Relaxed crystal structures

Y5UN6 (C2/m), relaxed in PBEsol:
{"group": "C2/m", "cell": {"a": 5.919, "b": 10.251, "c": 5.919, "beta": 109.42}, "sites": [["Y", "2a", 0, 0, 0], ["Y", "4g", 0, 0.3321, 0], ["Y", "4h", 0, 0.1664, 0.5], ["U", "2d", 0, 0.5, 0.5], ["N", "4i", 0.2661, 0, 0.7368], ["N", "8j", 0.2372, 0.343, 0.7402]]}

Y6Co2In (Immm), relaxed in PBEsol:
{"group": "Immm", "cell": {"a": 9.332, "b": 9.495, "c": 9.886}, "sites": [["Y", "8l", 0, 0.289, 0.2305], ["Y", "8m", 0.1971, 0, 0.1858], ["Y", "8n", 0.288, 0.3124, 0], ["Co", "4g", 0, 0.1196, 0], ["Co", "4i", 0, 0, 0.3893], ["In", "2b", 0, 0.5, 0.5], ["In", "2d", 0.5, 0, 0.5]]}
